Relaxed structures from a DFT study of the Σ21 (541)[-111] symmetric tilt grain boundary in fcc Al

They can include metastable forms and reference structures, such as a clean host or a free molecule. Learned potentials proposed many of the starting structures, and made any amorphous part.

One form of the boundary (Al88), relaxed in r2SCAN:
88
Lattice="6.9189 0 0 0 7.4733 0 0 0 27.9138" pbc="T T T"
Al 5.779 6.943 0.174
Al 3.458 1.059 0.494
Al 1.15 2.659 0.785
Al 5.756 4.276 1.062
Al 3.466 5.892 1.324
Al 1.161 0.006 1.738
Al 5.766 1.595 2.055
Al 3.442 3.181 2.3
Al 1.138 4.823 2.554
Al 5.809 6.429 3.024
Al 3.484 0.536 3.322
Al 1.137 2.112 3.595
Al 5.736 3.75 3.817
Al 3.451 5.377 3.975
Al 1.221 7.002 4.658
Al 5.77 1.03 4.965
Al 3.457 2.651 5.092
Al 1.146 4.328 5.209
Al 3.521 0.183 6.515
Al 1.162 1.702 6.515
Al 5.802 3.362 6.515
Al 3.58 4.977 6.515
Al 6.159 6.14 6.515
Al 1.146 4.328 7.822
Al 3.457 2.651 7.939
Al 5.77 1.03 8.066
Al 1.221 7.002 8.373
Al 3.451 5.377 9.056
Al 5.736 3.75 9.214
Al 1.137 2.112 9.436
Al 3.484 0.536 9.709
Al 5.809 6.429 10.006
Al 1.138 4.823 10.477
Al 3.442 3.181 10.731
Al 5.766 1.595 10.976
Al 1.161 0.006 11.293
Al 3.466 5.892 11.707
Al 5.756 4.276 11.969
Al 1.15 2.659 12.246
Al 3.458 1.059 12.537
Al 5.779 6.943 12.857
Al 1.153 5.348 13.218
Al 3.459 3.737 13.494
Al 5.766 2.126 13.77
Al 1.14 0.53 14.131
Al 3.461 6.414 14.45
Al 5.769 4.814 14.742
Al 1.163 3.197 15.019
Al 3.453 1.582 15.281
Al 5.757 7.467 15.695
Al 1.153 5.878 16.012
Al 3.477 4.292 16.257
Al 5.781 2.65 16.511
Al 1.11 1.044 16.981
Al 3.435 6.937 17.279
Al 5.782 5.361 17.552
Al 1.183 3.724 17.774
Al 3.468 2.096 17.931
Al 5.698 0.471 18.615
Al 1.149 6.443 18.922
Al 3.462 4.823 19.049
Al 5.773 3.145 19.166
Al 0.76 1.333 20.472
Al 3.339 2.496 20.472
Al 1.117 4.111 20.472
Al 5.757 5.771 20.472
Al 3.398 7.29 20.472
Al 5.773 3.145 21.779
Al 3.462 4.823 21.895
Al 1.149 6.443 22.023
Al 5.698 0.471 22.33
Al 3.468 2.096 23.013
Al 1.183 3.724 23.171
Al 5.782 5.361 23.393
Al 3.435 6.937 23.666
Al 1.11 1.044 23.963
Al 5.781 2.65 24.434
Al 3.477 4.292 24.688
Al 1.153 5.878 24.933
Al 5.757 7.467 25.25
Al 3.453 1.582 25.664
Al 1.163 3.197 25.926
Al 5.769 4.814 26.202
Al 3.461 6.414 26.494
Al 1.14 0.53 26.814
Al 5.766 2.126 27.175
Al 3.459 3.737 27.451
Al 1.153 5.348 27.727

One form of the boundary (Al88), relaxed in r2SCAN:
88
Lattice="6.9189 0 0 0 7.4733 0 0 0 27.8998" pbc="T T T"
Al 3.451 5.06 0.234
Al 1.153 6.664 0.52
Al 5.766 0.809 0.804
Al 3.468 2.414 1.09
Al 1.149 4.002 1.444
Al 5.761 5.596 1.775
Al 3.451 7.202 2.043
Al 1.152 1.345 2.314
Al 5.792 2.946 2.722
Al 3.463 4.531 3.014
Al 1.139 6.119 3.304
Al 5.74 0.279 3.567
Al 3.473 1.909 3.801
Al 1.186 3.482 4.308
Al 5.768 5.055 4.598
Al 3.433 6.631 4.804
Al 1.125 0.817 5.006
Al 5.891 2.485 5.691
Al 3.49 4.051 5.944
Al 1.13 5.583 6.165
Al 5.735 7.231 6.287
Al 3.441 1.382 6.369
Al 1.092 0.474 7.637
Al 1.304 3.16 7.637
Al 5.763 4.618 7.637
Al 3.444 6.303 7.637
Al 3.441 1.382 8.906
Al 5.735 7.231 8.988
Al 1.13 5.583 9.11
Al 3.49 4.051 9.33
Al 5.891 2.485 9.583
Al 1.125 0.817 10.268
Al 3.433 6.631 10.47
Al 5.768 5.055 10.677
Al 1.186 3.482 10.966
Al 3.473 1.909 11.473
Al 5.74 0.279 11.707
Al 1.139 6.119 11.97
Al 3.463 4.531 12.26
Al 5.792 2.946 12.552
Al 1.152 1.345 12.961
Al 3.451 7.202 13.231
Al 5.761 5.596 13.499
Al 1.149 4.002 13.83
Al 3.468 2.414 14.184
Al 5.766 0.809 14.47
Al 1.153 6.664 14.754
Al 3.451 5.06 15.04
Al 5.769 3.471 15.394
Al 1.158 1.877 15.725
Al 3.468 0.271 15.993
Al 5.767 6.128 16.264
Al 1.127 4.528 16.672
Al 3.456 2.942 16.964
Al 5.78 1.354 17.254
Al 1.179 7.194 17.517
Al 3.446 5.564 17.751
Al 5.733 3.991 18.258
Al 1.151 2.418 18.548
Al 3.486 0.842 18.754
Al 5.794 6.656 18.956
Al 1.028 4.989 19.641
Al 3.429 3.422 19.894
Al 5.789 1.89 20.115
Al 1.184 0.242 20.237
Al 3.478 6.092 20.318
Al 3.475 1.17 21.587
Al 1.156 2.855 21.587
Al 5.615 4.313 21.587
Al 5.827 7 21.587
Al 1.184 0.242 22.938
Al 3.478 6.092 22.856
Al 5.789 1.89 23.06
Al 3.429 3.422 23.28
Al 1.028 4.989 23.533
Al 5.794 6.656 24.218
Al 3.486 0.842 24.42
Al 1.151 2.418 24.627
Al 5.733 3.991 24.916
Al 3.446 5.564 25.423
Al 1.179 7.194 25.657
Al 5.78 1.354 25.92
Al 3.456 2.942 26.21
Al 1.127 4.528 26.502
Al 5.767 6.128 26.911
Al 3.468 0.271 27.181
Al 1.158 1.877 27.449
Al 5.769 3.471 27.78

One form of the boundary (Al176), relaxed in r2SCAN:
176
Lattice="6.9189 0 0 0 14.9466 0 0 0 27.9086" pbc="T T T"
Al 5.756 6.948 0.046
Al 5.776 14.416 0.155
Al 3.442 1.045 0.433
Al 3.476 8.559 0.507
Al 1.127 2.638 0.726
Al 1.17 10.165 0.799
Al 5.732 4.238 0.975
Al 5.789 11.783 1.082
Al 3.439 5.87 1.243
Al 3.495 13.369 1.453
Al 1.164 0.004 1.729
Al 1.182 7.478 1.723
Al 5.748 1.552 1.994
Al 5.784 9.107 2.03
Al 3.418 3.15 2.243
Al 3.463 10.72 2.338
Al 1.106 4.801 2.481
Al 1.188 12.34 2.596
Al 5.759 6.442 2.703
Al 5.809 13.909 3.051
Al 3.464 0.512 3.321
Al 3.504 8.035 3.312
Al 1.12 2.085 3.563
Al 1.168 9.601 3.561
Al 5.723 3.666 3.712
Al 5.761 11.257 3.816
Al 3.419 5.343 3.889
Al 3.598 12.918 4.469
Al 1.276 7.016 4.642
Al 1.195 14.467 4.708
Al 5.808 8.598 4.885
Al 5.739 1.029 4.967
Al 3.432 2.636 5.072
Al 3.448 10.196 5.101
Al 1.112 4.303 5.155
Al 5.731 5.914 5.232
Al 1.157 11.794 5.204
Al 3.464 0.056 6.489
Al 1.138 1.728 6.489
Al 5.743 3.389 6.489
Al 3.381 5.025 6.489
Al 3.582 7.71 6.489
Al 1.162 9.208 6.489
Al 5.729 10.884 6.489
Al 5.971 13.58 6.489
Al 5.731 5.914 7.746
Al 1.112 4.303 7.823
Al 1.157 11.794 7.774
Al 3.432 2.636 7.907
Al 3.448 10.196 7.877
Al 5.739 1.029 8.011
Al 5.808 8.598 8.094
Al 1.276 7.016 8.337
Al 1.195 14.467 8.271
Al 3.598 12.918 8.509
Al 3.419 5.343 9.09
Al 5.761 11.257 9.163
Al 5.723 3.666 9.266
Al 1.12 2.085 9.416
Al 1.168 9.601 9.418
Al 3.464 0.512 9.657
Al 3.504 8.035 9.666
Al 5.809 13.909 9.927
Al 5.759 6.442 10.276
Al 1.188 12.34 10.382
Al 1.106 4.801 10.498
Al 3.463 10.72 10.64
Al 3.418 3.15 10.735
Al 5.784 9.107 10.949
Al 5.748 1.552 10.984
Al 1.164 0.004 11.25
Al 1.182 7.478 11.256
Al 3.495 13.369 11.526
Al 3.439 5.87 11.736
Al 5.789 11.783 11.896
Al 5.732 4.238 12.003
Al 1.17 10.165 12.179
Al 1.127 2.638 12.252
Al 3.442 1.045 12.546
Al 3.476 8.559 12.472
Al 5.776 14.416 12.824
Al 5.756 6.948 12.932
Al 1.18 12.849 13.141
Al 1.129 5.318 13.224
Al 3.482 11.245 13.416
Al 3.437 3.702 13.517
Al 5.79 9.629 13.709
Al 5.739 2.098 13.791
Al 1.163 7.999 14.001
Al 1.143 0.531 14.109
Al 3.477 13.902 14.387
Al 3.443 6.388 14.461
Al 5.792 12.309 14.681
Al 5.749 4.781 14.754
Al 1.187 10.709 14.93
Al 1.13 3.164 15.037
Al 3.48 9.076 15.197
Al 3.424 1.577 15.407
Al 5.737 7.469 15.677
Al 5.755 14.943 15.683
Al 1.171 13.395 15.949
Al 1.135 5.84 15.984
Al 3.501 11.796 16.198
Al 3.456 4.227 16.292
Al 5.813 10.145 16.435
Al 5.731 2.606 16.55
Al 1.16 8.505 16.657
Al 1.11 1.038 17.006
Al 3.415 6.911 17.266
Al 3.455 14.434 17.275
Al 5.751 5.345 17.515
Al 5.798 12.862 17.517
Al 1.196 11.28 17.667
Al 1.158 3.69 17.77
Al 3.5 9.604 17.843
Al 3.321 2.029 18.424
Al 5.643 7.93 18.596
Al 5.724 0.48 18.662
Al 1.111 6.349 18.839
Al 1.18 13.918 18.922
Al 3.487 12.31 19.026
Al 3.471 4.751 19.056
Al 5.807 10.643 19.11
Al 5.761 3.153 19.159
Al 1.188 9.032 19.187
Al 0.947 1.367 20.444
Al 1.19 4.063 20.444
Al 5.757 5.739 20.444
Al 3.337 7.236 20.444
Al 3.538 9.922 20.444
Al 1.176 11.558 20.444
Al 5.781 13.218 20.444
Al 3.454 14.89 20.444
Al 5.761 3.153 21.729
Al 1.188 9.032 21.7
Al 3.471 4.751 21.831
Al 5.807 10.643 21.777
Al 3.487 12.31 21.861
Al 1.111 6.349 22.048
Al 1.18 13.918 21.965
Al 5.724 0.48 22.225
Al 5.643 7.93 22.291
Al 3.321 2.029 22.463
Al 3.5 9.604 23.044
Al 1.158 3.69 23.117
Al 1.196 11.28 23.22
Al 5.751 5.345 23.372
Al 5.798 12.862 23.37
Al 3.415 6.911 23.621
Al 3.455 14.434 23.612
Al 1.11 1.038 23.882
Al 1.16 8.505 24.23
Al 5.731 2.606 24.337
Al 5.813 10.145 24.452
Al 3.456 4.227 24.595
Al 3.501 11.796 24.69
Al 1.135 5.84 24.903
Al 1.171 13.395 24.938
Al 5.737 7.469 25.21
Al 5.755 14.943 25.204
Al 3.424 1.577 25.48
Al 3.48 9.076 25.69
Al 1.13 3.164 25.85
Al 1.187 10.709 25.957
Al 5.749 4.781 26.133
Al 5.792 12.309 26.206
Al 3.443 6.388 26.426
Al 3.477 13.902 26.5
Al 1.143 0.531 26.778
Al 1.163 7.999 26.887
Al 5.739 2.098 27.096
Al 5.79 9.629 27.178
Al 3.437 3.702 27.37
Al 3.482 11.245 27.471
Al 1.129 5.318 27.663
Al 1.18 12.849 27.746

One form of the boundary (Al94), relaxed in r2SCAN:
94
Lattice="6.9189 0 0 0 7.4733 0 0 0 29.7968" pbc="T T T"
Al 3.819 6.056 0.126
Al 1.515 0.181 0.464
Al 6.13 1.772 0.714
Al 3.807 3.386 1.019
Al 1.502 5.003 1.346
Al 6.125 6.601 1.689
Al 3.822 0.719 1.952
Al 1.546 2.324 2.3
Al 6.119 3.892 2.502
Al 3.74 5.523 2.903
Al 1.493 7.147 3.369
Al 6.212 1.32 3.508
Al 3.909 2.882 3.779
Al 1.37 4.447 4.116
Al 5.989 5.763 4.426
Al 4.042 0.216 4.644
Al 1.769 1.993 5.175
Al 3.459 4.828 5.701
Al 0.013 0.241 5.948
Al 5.739 2.929 5.884
Al 2.753 7.381 6.828
Al 0.959 4.172 7.056
Al 5.497 5.714 7.103
Al 3.187 2.572 7.507
Al 5.314 0.906 7.941
Al 0.746 6.716 8.377
Al 3.128 5.176 8.525
Al 5.476 3.547 8.786
Al 0.825 1.975 9.024
Al 3.083 0.377 9.505
Al 5.385 6.216 9.83
Al 0.816 4.585 10.068
Al 3.129 3.025 10.35
Al 5.428 1.424 10.685
Al 0.794 7.299 11.041
Al 3.097 5.687 11.319
Al 5.416 4.079 11.616
Al 0.811 2.477 11.894
Al 3.111 0.892 12.252
Al 5.406 6.76 12.572
Al 0.797 5.15 12.849
Al 3.109 3.55 13.148
Al 5.415 1.95 13.471
Al 0.793 0.358 13.792
Al 3.104 6.223 14.086
Al 5.414 4.618 14.402
Al 0.805 3.016 14.684
Al 3.1 1.417 15.025
Al 5.404 7.292 15.362
Al 0.789 5.701 15.612
Al 3.112 4.087 15.917
Al 5.417 2.471 16.244
Al 0.794 0.873 16.587
Al 3.097 6.754 16.851
Al 5.373 5.149 17.198
Al 0.8 3.581 17.4
Al 3.179 1.95 17.802
Al 5.426 0.326 18.268
Al 0.707 6.153 18.406
Al 3.01 4.591 18.677
Al 5.549 3.027 19.014
Al 0.93 1.71 19.325
Al 2.877 7.257 19.542
Al 5.149 5.48 20.074
Al 3.46 2.645 20.599
Al 1.18 4.544 20.783
Al 6.906 7.232 20.846
Al 4.166 0.092 21.726
Al 1.422 1.76 22.001
Al 5.96 3.301 21.954
Al 3.731 4.901 22.406
Al 1.605 6.568 22.839
Al 6.173 0.758 23.276
Al 3.791 2.297 23.424
Al 1.443 3.926 23.684
Al 6.094 5.498 23.923
Al 3.836 7.096 24.403
Al 1.534 1.258 24.728
Al 6.103 2.888 24.967
Al 3.789 4.448 25.248
Al 1.491 6.049 25.584
Al 6.125 0.174 25.939
Al 3.822 1.786 26.217
Al 1.503 3.394 26.514
Al 6.108 4.996 26.793
Al 3.808 6.582 27.15
Al 1.513 0.713 27.47
Al 6.122 2.323 27.747
Al 3.81 3.923 28.047
Al 1.504 5.523 28.37
Al 6.126 7.115 28.691
Al 3.815 1.25 28.985
Al 1.505 2.855 29.3
Al 6.114 4.457 29.582

The cleaved cell (Al88), relaxed in r2SCAN:
88
Lattice="6.9189 0 0 0 7.4733 0 0 0 40.9138" pbc="T T F"
Al 3.555 4.678 7.049
Al 5.794 3.105 7.363
Al 1.135 1.486 7.63
Al 3.395 7.295 7.848
Al 5.791 5.725 8.246
Al 1.195 4.176 8.404
Al 3.466 2.497 8.752
Al 5.725 0.877 9.027
Al 1.135 6.775 9.377
Al 3.473 5.16 9.755
Al 5.783 3.552 10.067
Al 1.155 1.979 10.329
Al 3.46 0.354 10.617
Al 5.768 6.222 10.956
Al 1.162 4.624 11.229
Al 3.473 3.02 11.528
Al 5.769 1.405 11.818
Al 1.164 7.291 12.13
Al 3.459 5.689 12.469
Al 5.773 4.089 12.79
Al 1.159 2.487 13.078
Al 3.461 0.885 13.365
Al 5.77 6.764 13.691
Al 1.164 5.164 13.999
Al 3.462 3.56 14.294
Al 5.767 1.953 14.593
Al 1.142 0.356 14.928
Al 3.457 6.231 15.229
Al 5.766 4.636 15.533
Al 1.157 3.025 15.831
Al 3.444 1.416 16.107
Al 5.754 7.302 16.474
Al 1.149 5.704 16.779
Al 3.466 4.102 17.041
Al 5.752 2.485 17.312
Al 1.11 0.883 17.726
Al 3.437 6.766 17.994
Al 5.772 5.182 18.303
Al 1.175 3.547 18.562
Al 3.433 1.905 18.782
Al 5.714 0.349 19.29
Al 1.146 6.263 19.589
Al 3.467 4.688 19.786
Al 5.769 3.018 19.967
Al 0.971 1.334 20.709
Al 3.421 7.261 20.952
Al 1.155 4.083 21.247
Al 5.781 5.743 21.165
Al 3.429 2.461 21.316
Al 5.81 3.303 22.57
Al 3.464 4.95 22.615
Al 1.154 6.624 22.648
Al 5.649 0.615 22.815
Al 3.477 2.336 23.844
Al 1.182 3.961 23.938
Al 5.786 5.594 24.089
Al 3.431 7.144 24.333
Al 1.079 1.23 24.617
Al 5.803 2.869 25.184
Al 3.49 4.54 25.418
Al 1.156 6.109 25.638
Al 5.746 0.213 25.925
Al 3.459 1.779 26.408
Al 1.185 3.41 26.64
Al 5.795 5.038 26.909
Al 3.468 6.635 27.203
Al 1.141 0.745 27.489
Al 5.789 2.346 27.866
Al 3.48 3.963 28.137
Al 1.163 5.566 28.424
Al 5.781 7.159 28.762
Al 3.462 1.268 29.117
Al 1.177 2.89 29.392
Al 5.79 4.501 29.681
Al 3.47 6.094 29.95
Al 1.149 0.225 30.272
Al 5.774 1.848 30.585
Al 3.487 3.426 30.845
Al 1.174 5.033 31.15
Al 5.75 6.651 31.521
Al 3.418 0.753 31.891
Al 1.159 2.371 32.17
Al 5.808 4.049 32.505
Al 3.482 5.601 32.671
Al 1.09 7.167 33.051
Al 5.745 1.36 33.271
Al 3.484 2.987 33.548
Al 1.247 4.568 33.865

The cleaved cell (Al88), relaxed in r2SCAN under constraints:
88
Lattice="6.9189 0 0 0 7.4733 0 0 0 40.9138" pbc="T T F"
Al 3.54 4.845 6.998
Al 5.778 3.276 7.315
Al 1.119 1.656 7.583
Al 3.384 7.462 7.799
Al 5.778 5.896 8.196
Al 1.181 4.347 8.357
Al 3.453 2.668 8.703
Al 5.712 1.046 8.976
Al 1.124 6.944 9.331
Al 3.463 5.329 9.707
Al 5.776 3.725 10.022
Al 1.148 2.15 10.28
Al 3.451 0.524 10.569
Al 5.759 6.393 10.909
Al 1.156 4.797 11.184
Al 3.469 3.195 11.481
Al 5.762 1.577 11.765
Al 1.156 7.462 12.085
Al 3.453 5.866 12.428
Al 5.77 4.268 12.747
Al 1.159 2.664 13.022
Al 3.458 1.055 13.309
Al 5.766 6.934 13.652
Al 1.165 5.343 13.962
Al 3.459 3.737 14.243
Al 5.766 2.126 14.52
Al 1.14 0.53 14.881
Al 3.461 6.414 15.2
Al 5.769 4.814 15.492
Al 1.163 3.197 15.768
Al 3.453 1.582 16.03
Al 5.757 7.467 16.445
Al 1.153 5.878 16.761
Al 3.477 4.292 17.006
Al 5.781 2.65 17.26
Al 1.11 1.044 17.731
Al 3.435 6.937 18.028
Al 5.782 5.361 18.301
Al 1.183 3.724 18.523
Al 3.468 2.096 18.681
Al 5.698 0.471 19.365
Al 1.149 6.443 19.671
Al 3.462 4.823 19.799
Al 5.773 3.145 19.915
Al 0.76 1.333 21.222
Al 3.339 2.496 21.222
Al 1.117 4.111 21.222
Al 5.757 5.771 21.222
Al 3.398 7.29 21.222
Al 5.773 3.145 22.528
Al 3.462 4.823 22.645
Al 1.149 6.443 22.773
Al 5.698 0.471 23.079
Al 3.468 2.096 23.763
Al 1.183 3.724 23.921
Al 5.782 5.361 24.142
Al 3.435 6.937 24.416
Al 1.11 1.044 24.713
Al 5.781 2.65 25.184
Al 3.477 4.292 25.437
Al 1.153 5.878 25.683
Al 5.757 7.467 25.999
Al 3.453 1.582 26.414
Al 1.163 3.197 26.675
Al 5.769 4.814 26.952
Al 3.461 6.414 27.244
Al 1.14 0.53 27.563
Al 5.766 2.126 27.924
Al 3.459 3.737 28.2
Al 1.151 5.344 28.471
Al 5.77 6.935 28.819
Al 3.451 1.047 29.155
Al 1.16 2.671 29.439
Al 5.775 4.28 29.733
Al 3.454 5.874 29.998
Al 1.14 0.004 30.33
Al 5.761 1.628 30.637
Al 3.473 3.204 30.899
Al 1.162 4.812 31.201
Al 5.737 6.43 31.574
Al 3.409 0.532 31.938
Al 1.147 2.153 32.217
Al 5.797 3.831 32.556
Al 3.474 5.379 32.72
Al 1.081 6.947 33.103
Al 5.733 1.145 33.325
Al 3.475 2.766 33.603
Al 1.237 4.342 33.916
